Relaxed structures: Nb(110) on Ta2C(0001) (anti-CdI2 structure)

The metal film is strained to fit the substrate, and the learned potential PET-MAD placed it. DFT then relaxed the substrate's upper half and the film's two nearest planes, with the rest of the film rigid.

The substrate's slab alone (20 C and 40 Ta atoms), relaxed in r2SCAN+rVV10:
60
Lattice="-4.6542 2.6871 0 -7.757 -13.4356 0 0 0 27.9894" pbc="T T F"
Ta -10.858 -9.853 5.5
Ta -7.756 -9.854 5.5
Ta -9.307 -7.166 5.5
Ta -6.204 -7.166 5.5
Ta -7.756 -4.479 5.5
Ta -4.653 -4.479 5.5
Ta -6.204 -1.792 5.5
Ta -3.101 -1.792 5.5
Ta -4.653 0.895 5.5
Ta -1.55 0.895 5.5
C -9.308 -10.749 6.71
C -10.859 -8.062 6.71
C -7.756 -8.062 6.71
C -9.308 -5.375 6.71
C -6.205 -5.375 6.71
C -7.756 -2.688 6.71
C -4.654 -2.688 6.71
C -6.205 0 6.71
C -3.102 0 6.71
C -4.653 2.687 6.71
Ta -7.757 -11.644 7.956
Ta -9.308 -8.957 7.956
Ta -6.206 -8.957 7.956
Ta -7.757 -6.27 7.956
Ta -4.654 -6.27 7.956
Ta -6.206 -3.583 7.956
Ta -3.103 -3.583 7.956
Ta -4.654 -0.896 7.956
Ta -1.551 -0.896 7.956
Ta -3.103 1.791 7.956
Ta -10.855 -9.854 10.429
Ta -7.753 -9.854 10.429
Ta -9.304 -7.167 10.429
Ta -6.201 -7.167 10.429
Ta -7.753 -4.48 10.429
Ta -4.65 -4.479 10.429
Ta -6.201 -1.792 10.429
Ta -3.098 -1.792 10.429
Ta -4.65 0.895 10.429
Ta -1.547 0.895 10.429
C -9.304 -10.75 11.671
C -10.855 -8.062 11.671
C -7.753 -8.062 11.671
C -9.304 -5.375 11.671
C -6.201 -5.375 11.671
C -7.753 -2.688 11.671
C -4.65 -2.688 11.671
C -6.201 -0.001 11.671
C -3.098 -0.001 11.671
C -4.65 2.686 11.671
Ta -7.753 -11.645 12.883
Ta -9.305 -8.958 12.883
Ta -6.202 -8.958 12.883
Ta -7.753 -6.271 12.883
Ta -4.651 -6.271 12.883
Ta -6.202 -3.583 12.883
Ta -3.099 -3.583 12.883
Ta -4.651 -0.896 12.883
Ta -1.548 -0.896 12.883
Ta -3.099 1.791 12.883

The strained film alone (44 Nb atoms), relaxed in r2SCAN+rVV10:
44
Lattice="-4.6542 2.6871 0 -7.757 -13.4356 0 0 0 27.9894" pbc="T T F"
Nb -9.275 -11.676 15.192
Nb -11.108 -8.989 15.192
Nb -8.287 -8.989 15.192
Nb -5.467 -8.989 15.192
Nb -7.3 -6.301 15.192
Nb -4.479 -6.301 15.192
Nb -6.313 -3.614 15.192
Nb -3.492 -3.614 15.192
Nb -5.326 -0.927 15.192
Nb -2.505 -0.927 15.192
Nb -4.338 1.76 15.192
Nb -8.359 -13.019 17.444
Nb -10.192 -10.332 17.444
Nb -7.372 -10.332 17.444
Nb -9.205 -7.644 17.444
Nb -6.384 -7.644 17.444
Nb -8.218 -4.957 17.444
Nb -5.397 -4.957 17.444
Nb -7.231 -2.27 17.444
Nb -4.41 -2.27 17.444
Nb -1.589 -2.27 17.444
Nb -3.423 0.417 17.444
Nb -9.275 -11.673 19.795
Nb -11.109 -8.986 19.795
Nb -8.288 -8.986 19.795
Nb -5.467 -8.986 19.795
Nb -7.301 -6.299 19.795
Nb -4.48 -6.299 19.795
Nb -6.314 -3.612 19.795
Nb -3.493 -3.612 19.795
Nb -5.326 -0.925 19.795
Nb -2.506 -0.925 19.795
Nb -4.339 1.762 19.795
Nb -8.359 -13.017 22.125
Nb -10.192 -10.33 22.125
Nb -7.371 -10.33 22.125
Nb -9.205 -7.643 22.125
Nb -6.384 -7.643 22.125
Nb -8.218 -4.955 22.125
Nb -5.397 -4.955 22.125
Nb -7.23 -2.268 22.125
Nb -4.41 -2.268 22.125
Nb -1.589 -2.268 22.125
Nb -3.422 0.419 22.125
